Relaxed structures from a DFT study of these cases:
- an O vacancy with added N near the interface of amorphous HfO2 on amorphous InGa3Zn2O8
- an O vacancy near the interface of amorphous HfO2 on amorphous InGa3Zn2O8

They can include metastable forms and reference structures, such as a clean host or a free molecule. Learned potentials proposed many of the starting structures, and made any amorphous part.

A periodic cell (Ga30Hf40In10NO159Zn20, charge +3, net moment 2 μB), relaxed in r2SCAN:
260
Lattice="11 0 0 0 11 0 0 0 25.96" pbc="T T T"
Ga 0.86 4.815 0.247
O 0.656 1.314 0.374
O 4.433 5.818 0.615
Ga 1.832 9.349 0.561
O 4.315 10.989 0.663
O 0.532 8.056 0.848
O 3.482 8.464 0.861
O 10.297 5.815 0.956
Zn 4.855 1.872 1.078
In 9.767 2.404 1.107
O 7.733 9.94 1.316
O 1.856 5.483 1.699
Zn 7.332 0.8 1.768
O 7.136 5.757 1.793
Zn 7.069 7.923 1.8
In 9.813 9.774 1.841
O 1.062 10.354 1.947
Ga 1.44 1.27 2.138
Ga 4.515 9.743 2.088
O 3.196 2.002 2.192
O 6.359 2.482 2.227
Ga 0.561 6.76 2.299
O 9.007 7.737 2.316
O 0.626 3.013 2.37
In 3.525 6.723 2.42
O 9.367 0.838 2.505
Ga 8.919 5.607 2.534
O 8.978 3.713 2.577
Zn 2.648 3.802 2.73
Zn 5.994 4.369 2.687
O 5.241 8.04 2.852
O 5.782 10.978 2.998
O 1.788 7.844 3.128
O 4.246 4.875 3.382
O 3.368 10.137 3.481
O 10.621 5.798 3.568
Zn 4.091 0.965 3.714
Ga 1.55 9.63 3.738
Zn 7.844 2.687 3.764
Ga 0.148 4.043 3.871
O 10.324 9.588 3.975
O 1.206 0.736 4.075
O 8.218 6.027 4.3
In 10.131 0.72 4.54
In 9.064 7.925 4.5
Ga 6.748 10.611 4.493
O 1.887 4.222 4.58
Ga 5.436 7.861 4.719
O 7.107 8.849 4.694
O 6.546 3.656 4.841
O 3.478 6.867 4.892
O 8.037 0.954 4.956
O 10.191 2.941 5.013
O 3.736 1.97 5.245
Ga 3.442 5.026 5.181
Ga 7.227 5.189 5.543
O 1.623 9.279 5.595
O 5.91 6.427 5.723
O 5.897 0.191 6.015
In 1.955 1.256 6.005
Zn 5.124 2.914 6.106
Ga 2.759 7.989 6.138
O 4.573 8.663 6.36
O 9.719 7.88 6.475
O 10.833 0.296 6.564
Zn 0.021 9.278 6.686
Ga 7.468 1.048 6.811
Ga 10.446 3.362 6.79
O 4.114 4.503 6.839
Ga 4.742 10.343 7.14
O 1.081 2.658 7.278
O 10.506 5.107 7.309
O 7.917 5.152 7.264
O 3.04 0.012 7.391
Zn 5.646 7.195 7.425
O 6.338 2.337 7.52
O 9.106 2.267 7.572
Ga 9.109 6.58 7.624
O 2.02 7.405 7.72
O 8.323 10.702 7.809
Ga 9.947 0.573 8.225
Zn 0.917 5.851 8.259
O 7.383 7.596 8.284
In 7.723 3.573 8.663
O 0.362 9.817 8.664
O 5.771 10.385 8.659
Ga 4.227 4.636 8.775
O 4.548 6.605 8.905
Ga 7.446 9.379 8.894
Ga 2.179 10.315 8.875
Zn 1.764 2.616 8.998
Zn 5.445 1.543 9.167
O 3.776 2.848 9.157
O 10.181 6.88 9.219
Ga 2.838 7.366 9.455
O 3.456 9.151 9.525
O 2.352 5.45 9.593
O 6.041 4.571 9.651
O 1.943 0.747 9.961
O 7.179 2.001 10.038
Ga 10.698 8.671 10.008
O 9.908 0.994 10.052
In 6.33 6.62 10.207
O 8.931 9.288 10.156
O 8.849 4.16 10.457
O 6.418 8.816 10.544
O 1.319 7.849 10.617
Ga 4.848 9.89 10.627
O 1.111 3.108 10.732
Ga 9.546 5.877 10.694
O 4.855 0.717 10.819
Ga 8.297 0.91 11.004
Zn 0.496 0.426 11.153
In 3.29 1.98 11.206
Ga 1.824 4.768 11.35
O 8.139 6.837 11.273
Zn 7.111 3.481 11.469
O 3.505 4.008 11.715
O 10.993 5.31 11.665
Ga 7.952 8.763 11.744
O 5.063 6.638 11.878
O 0.035 9.608 11.896
In 10.212 3.148 11.954
O 4.405 9.338 12.323
O 7.822 10.644 12.256
O 8.214 2.116 12.491
Ga 1.06 8.052 12.501
Ga 4.689 5.037 12.566
O 10.833 1.291 12.785
O 2.664 0.927 12.886
O 2.103 6.342 12.853
O 6.193 4.075 13
Zn 5.619 8.067 13.119
O 1.243 3.678 13.318
O 10.517 7.349 13.377
Zn 10.136 10.459 13.388
O 7.523 8.245 13.478
Zn 3.361 10.224 13.544
O 9.669 4.222 13.769
Hf 0.269 5.491 13.829
Hf 7.333 0.904 14.045
Hf 1.407 1.885 14.089
O 1.978 8.626 14.1
O 4.314 5.239 14.444
Zn 8.824 7.252 14.492
Hf 3.137 6.924 14.683
O 5.606 2.062 14.799
O 8.787 10.712 14.778
O 4.856 7.984 14.914
Hf 5.803 4.041 15.046
O 5.999 10.655 15.114
O 0.433 10.929 15.052
O 8.316 2.177 15.348
O 7.428 5.127 15.438
O 1.673 5.612 15.376
O 3.169 10.556 15.445
O 2.824 2.299 15.558
O 0.079 2.397 15.645
O 10.119 5.92 15.609
Hf 9.259 4.005 15.771
Hf 4.535 0.861 16.126
Hf 9.823 0.881 16.097
Hf 1.464 9.517 16.064
Hf 6.176 8.95 16.247
O 7.865 7.662 16.262
O 2.586 7.695 16.569
O 10.928 8.122 16.705
Hf 0.684 6.238 17.026
Hf 1.748 3.006 17.14
O 5.608 4.21 17.159
O 10.969 4.154 17.161
Hf 7.042 5.964 17.407
O 5.415 7.441 17.442
O 10.152 10.43 17.495
O 5.99 1.277 17.565
O 8.431 4.44 17.637
O 4.839 9.979 17.553
Hf 9.149 8.558 17.771
O 7.467 9.771 17.789
O 9.461 1.888 17.898
O 3.519 1.981 17.928
O 2.199 10.031 17.869
O 2.219 4.826 18.065
Hf 3.657 8.389 18.228
O 1.038 1.659 18.444
Hf 5.294 2.83 18.685
O 8.26 6.938 18.7
Hf 9.915 3.692 18.907
O 10.745 5.85 18.907
O 1.908 7.481 19.129
Hf 6.534 0.052 19.21
Hf 10.178 0.473 19.233
Hf 2.721 0.53 19.322
N 5.602 5.927 19.364
O 4.444 6.402 19.544
O 10.197 8.494 19.517
O 6.978 2.184 19.733
Hf 1.629 5.548 19.897
O 4.689 0.995 19.963
O 3.409 9.505 20.031
O 8.44 10.822 20.067
O 8.71 4.59 20.226
O 0.872 10.831 20.222
O 0.6 3.881 20.277
O 9.835 2.099 20.488
O 4.622 3.616 20.464
Hf 9.446 6.529 20.465
Hf 1.005 8.781 20.53
O 6.208 9.822 20.893
O 2.429 1.811 21.022
O 0.395 6.813 21.277
O 8.078 7.719 21.321
Hf 7.664 3.204 21.363
Hf 0.555 2.285 21.573
O 2.672 5.66 21.6
Hf 4.705 5.294 21.655
Hf 8.166 9.664 21.812
Hf 4.439 9.1 21.854
O 10.324 9.477 21.933
Hf 4.263 2.003 22.011
O 6.697 4.893 21.989
O 5.317 7.226 22.064
O 2.335 8.453 22.103
O 4.255 0.01 22.497
O 6.266 2.145 22.519
O 9.177 5.718 22.46
O 8.751 2.813 23
O 4.194 3.924 23.026
Hf 7.324 6.694 22.995
O 0.509 3.5 23.118
Hf 1.623 6.788 23.078
O 0.475 0.934 23.204
O 7.281 8.709 23.494
O 8.723 10.774 23.483
Hf 10.714 10.149 23.764
Hf 9.653 4.415 23.944
O 3.175 1.701 23.998
O 0.37 8.193 23.972
O 4.304 8.976 23.978
O 3.18 6.341 24.245
O 5.845 5.942 24.431
Hf 7.132 2.184 24.468
O 0.354 5.787 24.534
Hf 3.941 10.882 24.587
O 6.095 0.301 24.676
Hf 1.29 2.178 24.676
O 8.524 6.476 24.758
O 1.925 10.286 24.947
Hf 4.149 4.483 24.991
O 8.039 3.91 25.117
Hf 7.537 9.969 25.171
Hf 4.67 7.481 25.296
Hf 10.219 7.342 25.423
O 5.445 2.984 25.459
O 10.687 3.474 25.525
O 2.335 3.8 25.529
O 9.634 9.393 25.491
O 8.253 1.232 25.878
Zn 7.145 5.425 25.89
O 6.335 8.357 25.948

A periodic cell (Ga30Hf40In10NO159Zn20, charge +3, net moment 2 μB), relaxed in r2SCAN:
260
Lattice="11 0 0 0 11 0 0 0 25.96" pbc="T T T"
Ga 0.869 4.79 0.26
O 0.645 1.29 0.367
O 4.417 5.817 0.607
Ga 1.845 9.326 0.552
O 4.322 10.968 0.658
O 0.547 8.031 0.848
O 3.497 8.44 0.828
O 10.311 5.797 0.964
Zn 4.869 1.84 1.089
In 9.76 2.39 1.097
O 7.737 9.906 1.331
O 1.863 5.459 1.711
Zn 7.341 0.775 1.784
O 7.136 5.734 1.814
Zn 7.071 7.894 1.786
In 9.823 9.753 1.84
O 1.072 10.333 1.941
Ga 1.441 1.252 2.127
Ga 4.522 9.717 2.073
O 3.2 1.98 2.189
O 6.37 2.463 2.24
Ga 0.571 6.74 2.305
O 9.012 7.711 2.318
O 0.632 2.996 2.363
In 3.533 6.711 2.398
O 9.372 0.823 2.499
Ga 8.928 5.596 2.545
O 8.989 3.699 2.579
Zn 2.656 3.778 2.737
Zn 6.001 4.345 2.724
O 5.245 8.021 2.845
O 5.786 10.958 2.995
O 1.8 7.829 3.123
O 4.246 4.864 3.386
O 3.379 10.113 3.472
O 10.631 5.78 3.576
Zn 4.093 0.94 3.711
Ga 1.562 9.615 3.732
Zn 7.859 2.673 3.768
Ga 0.153 4.024 3.864
O 10.323 9.574 3.973
O 1.211 0.719 4.068
O 8.233 6.012 4.316
In 10.135 0.704 4.534
In 9.058 7.918 4.502
Ga 6.747 10.598 4.495
O 1.89 4.195 4.587
Ga 5.429 7.848 4.714
O 7.101 8.835 4.7
O 6.553 3.649 4.841
O 3.479 6.858 4.896
O 8.04 0.942 4.953
O 10.196 2.924 5.01
O 3.743 1.958 5.236
Ga 3.44 5.018 5.181
Ga 7.229 5.182 5.551
O 1.623 9.268 5.589
O 5.909 6.416 5.721
O 5.899 0.187 6.015
In 1.956 1.259 5.994
Zn 5.124 2.906 6.104
Ga 2.76 7.982 6.139
O 4.573 8.658 6.36
O 9.716 7.878 6.476
O 10.832 0.291 6.557
Zn 0.022 9.273 6.678
Ga 7.469 1.05 6.807
Ga 10.448 3.355 6.785
O 4.113 4.493 6.841
Ga 4.74 10.341 7.137
O 1.083 2.65 7.277
O 10.506 5.099 7.306
O 7.913 5.151 7.275
O 3.039 0.012 7.382
Zn 5.644 7.193 7.42
O 6.339 2.337 7.519
O 9.105 2.265 7.568
Ga 9.111 6.577 7.625
O 2.02 7.4 7.72
O 8.32 10.701 7.804
Ga 9.948 0.568 8.219
Zn 0.916 5.847 8.256
O 7.374 7.595 8.285
In 7.727 3.569 8.668
O 0.366 9.818 8.654
O 5.765 10.39 8.662
Ga 4.227 4.634 8.776
O 4.55 6.6 8.905
Ga 7.445 9.38 8.888
Ga 2.18 10.315 8.867
Zn 1.768 2.607 8.995
Zn 5.445 1.544 9.169
O 3.78 2.848 9.166
O 10.187 6.875 9.214
Ga 2.837 7.366 9.455
O 3.46 9.151 9.513
O 2.355 5.447 9.591
O 6.045 4.564 9.67
O 1.956 0.745 9.957
O 9.915 0.996 10.043
O 7.18 2 10.038
Ga 10.705 8.677 10.003
O 8.933 9.27 10.133
In 6.324 6.622 10.206
O 8.85 4.156 10.469
O 6.422 8.828 10.55
O 1.324 7.856 10.616
Ga 4.846 9.899 10.617
O 1.117 3.103 10.729
Ga 9.551 5.877 10.689
O 4.865 0.725 10.835
Ga 8.309 0.928 11.002
Zn 0.509 0.439 11.154
In 3.29 1.986 11.213
Ga 1.824 4.764 11.341
O 8.137 6.828 11.265
Zn 7.088 3.497 11.475
O 3.501 4.015 11.733
O 0.005 5.318 11.653
Ga 7.966 8.744 11.727
O 5.066 6.641 11.883
O 0.023 9.621 11.877
In 10.212 3.168 11.961
O 4.397 9.35 12.313
O 7.952 10.63 12.268
O 8.162 2.119 12.501
Ga 1.047 8.076 12.497
Ga 4.676 5.052 12.59
O 10.796 1.3 12.77
O 2.63 0.933 12.879
O 2.104 6.362 12.865
O 6.176 4.079 13.03
Zn 5.617 8.085 13.112
O 1.217 3.678 13.317
Zn 9.967 10.5 13.271
O 10.507 7.356 13.35
O 7.522 8.248 13.463
Zn 3.359 10.239 13.537
O 9.647 4.264 13.75
Hf 0.274 5.508 13.822
Hf 7.301 0.954 14.075
Hf 1.371 1.876 14.098
O 1.954 8.654 14.092
O 4.312 5.266 14.473
Zn 8.823 7.261 14.482
Hf 3.123 6.955 14.688
O 5.575 2.095 14.84
O 8.753 10.752 14.794
O 4.832 8.028 14.897
O 0.417 0.004 15.066
Hf 5.801 4.074 15.07
O 5.976 10.676 15.126
O 8.275 2.22 15.353
O 7.422 5.171 15.419
O 1.667 5.63 15.383
O 3.155 10.571 15.433
O 2.783 2.302 15.563
O 0.011 2.465 15.613
O 10.121 5.95 15.596
Hf 9.284 4.026 15.764
Hf 1.422 9.559 16.031
Hf 4.509 0.875 16.144
Hf 9.798 0.914 16.092
O 7.864 7.703 16.252
Hf 6.15 8.957 16.256
O 2.547 7.734 16.559
O 10.898 8.164 16.701
Hf 0.683 6.293 17.027
Hf 1.744 3.061 17.141
O 10.984 4.201 17.161
O 5.645 4.296 17.244
Hf 7.048 6.01 17.352
O 5.398 7.399 17.401
O 10.103 10.47 17.502
O 5.967 1.294 17.579
O 8.451 4.49 17.606
O 4.819 10.008 17.552
Hf 9.127 8.589 17.793
O 7.431 9.781 17.811
O 2.146 10.107 17.834
O 9.433 1.943 17.883
O 3.506 2.039 17.937
O 2.232 4.874 18.082
Hf 3.582 8.502 18.212
O 1 1.732 18.438
Hf 5.286 2.848 18.711
O 8.207 6.968 18.712
Hf 9.905 3.738 18.897
O 10.717 5.884 18.896
O 1.879 7.514 19.111
Hf 6.519 0.068 19.233
Hf 10.127 0.531 19.227
Hf 2.662 0.598 19.341
O 10.187 8.508 19.527
O 6.98 2.166 19.734
N 5.116 6.414 19.79
Hf 1.6 5.579 19.899
O 4.635 7.571 19.859
O 4.664 1.026 19.974
O 3.218 9.657 20.049
O 8.431 10.829 20.083
O 8.674 4.62 20.205
O 0.796 10.914 20.238
O 0.573 3.916 20.293
O 9.786 2.153 20.49
O 4.717 3.659 20.502
Hf 9.434 6.549 20.47
Hf 1.008 8.838 20.535
O 6.201 9.841 20.923
O 2.417 1.868 21.032
O 0.401 6.828 21.274
O 8.062 7.719 21.336
Hf 7.678 3.198 21.355
O 2.732 5.706 21.533
Hf 0.528 2.297 21.575
Hf 4.734 5.276 21.798
Hf 4.42 9.057 21.819
Hf 8.173 9.666 21.833
Hf 4.276 1.969 22.007
O 6.735 4.889 22.019
O 10.333 9.47 21.951
O 2.337 8.44 22.095
O 5.354 7.205 22.29
O 6.279 2.127 22.516
O 9.215 5.72 22.46
O 4.232 10.977 22.475
O 8.759 2.815 23
Hf 7.355 6.684 23.032
O 0.521 3.5 23.125
O 4.175 3.854 23.072
Hf 1.625 6.773 23.061
O 0.469 0.933 23.198
O 7.367 8.693 23.535
O 8.738 10.788 23.495
Hf 10.731 10.142 23.78
O 3.174 1.664 24.003
Hf 9.66 4.409 23.957
O 0.389 8.176 23.972
O 4.285 8.963 23.955
O 3.212 6.281 24.19
Hf 7.147 2.15 24.461
O 0.381 5.773 24.544
O 5.879 5.855 24.478
Hf 3.947 10.856 24.578
O 6.096 0.274 24.656
Hf 1.297 2.157 24.675
O 8.554 6.403 24.781
O 1.912 10.272 24.94
Hf 4.16 4.439 25.034
O 8.075 3.845 25.159
Hf 4.694 7.446 25.238
Hf 7.553 9.966 25.189
Hf 10.238 7.322 25.426
O 5.465 2.945 25.472
O 10.699 3.458 25.525
O 9.65 9.375 25.5
O 2.343 3.764 25.558
O 8.246 1.178 25.883
Zn 7.165 5.349 25.924
O 6.337 8.336 25.932

A periodic cell (Ga30Hf40In10NO159Zn20, charge +2, net moment 1 μB), relaxed in r2SCAN:
260
Lattice="11 0 0 0 11 0 0 0 25.96" pbc="T T T"
Ga 0.871 4.834 0.216
O 0.656 1.325 0.375
Ga 1.825 9.357 0.548
O 4.446 5.818 0.612
O 4.309 0.002 0.656
O 0.528 8.063 0.84
O 3.476 8.477 0.864
Zn 4.834 1.893 1.042
O 10.294 5.826 0.955
In 9.766 2.414 1.104
O 7.726 9.948 1.32
O 1.85 5.483 1.688
Zn 7.32 0.813 1.751
O 7.141 5.772 1.784
Zn 7.065 7.935 1.796
In 9.806 9.782 1.836
O 1.058 10.357 1.945
Ga 1.436 1.274 2.135
Ga 4.509 9.754 2.078
O 3.19 2.012 2.186
O 6.332 2.498 2.216
Ga 0.556 6.762 2.287
O 9.002 7.744 2.319
O 0.618 3.011 2.381
In 3.525 6.726 2.389
O 9.362 0.846 2.502
Ga 8.919 5.61 2.529
O 8.963 3.715 2.575
Zn 5.964 4.394 2.606
Zn 2.639 3.813 2.713
O 5.235 8.048 2.85
O 5.778 10.991 2.994
O 1.785 7.84 3.125
O 4.245 4.882 3.375
O 3.366 10.147 3.476
O 10.62 5.799 3.565
Zn 4.091 0.98 3.702
Zn 7.803 2.7 3.743
Ga 1.55 9.63 3.731
Ga 0.15 4.048 3.875
O 10.314 9.595 3.977
O 1.201 0.736 4.075
O 8.216 6.026 4.3
In 10.123 0.731 4.532
In 9.054 7.929 4.497
Ga 6.742 10.613 4.487
O 1.891 4.228 4.575
Ga 5.422 7.86 4.715
O 7.096 8.851 4.696
O 6.543 3.642 4.871
O 3.478 6.873 4.892
O 8.029 0.958 4.952
O 10.197 2.945 5.018
O 3.731 1.965 5.248
Ga 3.446 5.031 5.172
Ga 7.222 5.186 5.539
O 1.617 9.278 5.59
O 5.909 6.429 5.721
O 5.892 0.191 6.013
In 1.948 1.258 6.003
Zn 5.115 2.914 6.112
Ga 2.753 7.988 6.14
O 4.566 8.665 6.362
O 9.716 7.878 6.471
O 10.824 0.298 6.562
Zn 0.013 9.282 6.677
Ga 7.461 1.052 6.806
Ga 10.439 3.364 6.795
O 4.106 4.508 6.836
Ga 4.736 10.346 7.139
O 1.073 2.655 7.283
O 10.505 5.108 7.316
O 7.916 5.152 7.262
O 3.032 0.012 7.39
Zn 5.644 7.199 7.423
O 6.33 2.332 7.527
O 9.099 2.269 7.575
Ga 9.104 6.582 7.624
O 2.011 7.403 7.72
O 8.315 10.703 7.806
Ga 9.94 0.573 8.224
Zn 0.909 5.852 8.277
O 7.383 7.598 8.277
In 7.713 3.576 8.668
O 0.353 9.814 8.662
O 5.767 10.381 8.657
Ga 4.218 4.642 8.772
O 4.54 6.613 8.9
Ga 7.44 9.379 8.893
Ga 2.169 10.318 8.875
Zn 1.755 2.628 9.003
Zn 5.436 1.554 9.169
O 3.764 2.855 9.153
O 10.173 6.882 9.222
Ga 2.832 7.369 9.454
O 3.446 9.155 9.523
O 6.028 4.578 9.633
O 2.348 5.452 9.603
O 1.925 0.751 9.957
Ga 10.69 8.673 10.013
O 9.896 0.99 10.051
O 7.168 2.01 10.051
In 6.321 6.618 10.207
O 8.923 9.294 10.161
O 8.841 4.159 10.459
O 6.41 8.808 10.535
O 1.313 7.847 10.614
Ga 4.845 9.891 10.622
O 1.115 3.114 10.742
Ga 9.537 5.875 10.7
O 4.832 0.717 10.802
Ga 8.287 0.908 11.007
Zn 0.482 0.423 11.153
In 3.273 1.98 11.209
O 8.131 6.841 11.267
Ga 1.826 4.777 11.376
Zn 7.128 3.477 11.492
O 3.509 4.003 11.719
O 10.978 5.304 11.673
Ga 7.941 8.771 11.748
O 5.06 6.63 11.88
O 0.031 9.601 11.893
In 10.216 3.145 11.976
O 7.75 10.651 12.241
O 4.409 9.338 12.316
O 8.238 2.11 12.492
Ga 1.06 8.039 12.501
Ga 4.698 5.028 12.573
O 10.848 1.282 12.791
O 2.093 6.323 12.841
O 2.672 0.914 12.89
O 6.202 4.073 13.012
Zn 5.619 8.066 13.118
O 1.236 3.676 13.322
O 10.515 7.35 13.382
Zn 10.2 10.437 13.43
O 7.527 8.24 13.477
Zn 3.359 10.203 13.552
O 9.661 4.217 13.785
Hf 0.252 5.49 13.845
Hf 7.336 0.888 14.048
Hf 1.422 1.883 14.095
O 1.989 8.614 14.083
O 4.309 5.233 14.444
Zn 8.819 7.254 14.519
Hf 3.136 6.922 14.683
O 5.611 2.054 14.797
O 8.802 10.709 14.764
O 4.847 7.987 14.9
Hf 5.79 4.035 15.069
O 6.009 10.644 15.118
O 0.446 10.905 15.057
O 8.327 2.171 15.348
O 1.661 5.617 15.374
O 2.845 2.307 15.546
O 7.405 5.12 15.471
O 3.182 10.54 15.451
O 10.104 5.924 15.616
O 0.117 2.369 15.662
Hf 9.223 4.021 15.797
Hf 4.533 0.858 16.122
Hf 9.83 0.88 16.101
Hf 1.478 9.503 16.101
O 7.863 7.65 16.278
Hf 6.174 8.938 16.257
O 2.601 7.683 16.569
O 10.933 8.115 16.713
Hf 0.69 6.23 17.049
Hf 1.746 2.996 17.139
O 10.962 4.152 17.147
O 5.59 4.185 17.168
O 5.426 7.389 17.392
Hf 6.986 5.961 17.48
O 10.135 10.424 17.495
O 5.988 1.248 17.553
O 4.858 9.918 17.595
O 8.42 4.429 17.663
Hf 9.146 8.542 17.774
O 7.472 9.755 17.788
O 3.512 1.943 17.904
O 9.462 1.887 17.892
O 2.163 10.054 17.878
O 2.212 4.814 18.052
Hf 3.695 8.277 18.262
O 1.028 1.679 18.462
Hf 5.279 2.801 18.683
O 8.238 6.934 18.728
Hf 9.935 3.695 18.912
O 10.744 5.834 18.912
O 1.843 7.479 19.088
Hf 6.511 0.024 19.199
Hf 10.162 0.47 19.236
Hf 2.715 0.505 19.317
O 5.535 5.858 19.402
N 4.333 6.464 19.511
O 10.185 8.489 19.522
O 6.964 2.188 19.731
O 4.686 0.948 19.933
Hf 1.679 5.562 19.912
O 3.362 9.483 20.036
O 8.423 10.823 20.07
O 8.73 4.583 20.233
O 0.849 10.83 20.223
O 0.625 3.895 20.284
O 4.548 3.531 20.432
O 9.841 2.103 20.483
Hf 9.453 6.525 20.471
Hf 1.009 8.782 20.515
O 6.196 9.803 20.888
O 2.423 1.78 21.029
O 0.399 6.819 21.271
O 8.08 7.718 21.327
Hf 7.647 3.216 21.355
Hf 4.715 5.365 21.41
Hf 0.563 2.29 21.559
O 2.644 5.627 21.66
Hf 4.421 9.107 21.846
Hf 8.153 9.66 21.811
O 6.681 4.906 21.942
O 10.306 9.486 21.93
Hf 4.252 2.049 22.007
O 5.315 7.237 22.069
O 2.322 8.457 22.109
O 4.247 0.02 22.491
O 6.261 2.142 22.515
O 9.167 5.715 22.462
O 4.214 3.975 22.948
O 8.735 2.817 22.996
Hf 7.294 6.685 22.978
O 0.492 3.495 23.119
Hf 1.624 6.792 23.077
O 0.472 0.937 23.203
O 7.27 8.709 23.496
O 8.709 10.779 23.485
Hf 10.7 10.157 23.753
Hf 9.649 4.414 23.935
O 3.177 1.727 23.996
O 0.35 8.204 23.969
O 4.299 8.983 23.978
O 3.149 6.374 24.289
O 5.842 5.955 24.438
Hf 7.128 2.191 24.455
O 0.339 5.795 24.526
Hf 3.94 10.892 24.567
O 6.092 0.309 24.678
Hf 1.288 2.187 24.669
O 8.511 6.491 24.753
Hf 4.153 4.496 24.888
O 1.926 10.3 24.942
O 8.036 3.917 25.116
Hf 7.527 9.967 25.165
Hf 4.663 7.482 25.297
O 5.439 2.997 25.432
Hf 10.204 7.351 25.415
O 10.688 3.486 25.528
O 2.338 3.821 25.492
O 9.623 9.404 25.497
O 8.246 1.247 25.884
Zn 7.141 5.438 25.879
O 6.325 8.373 25.956
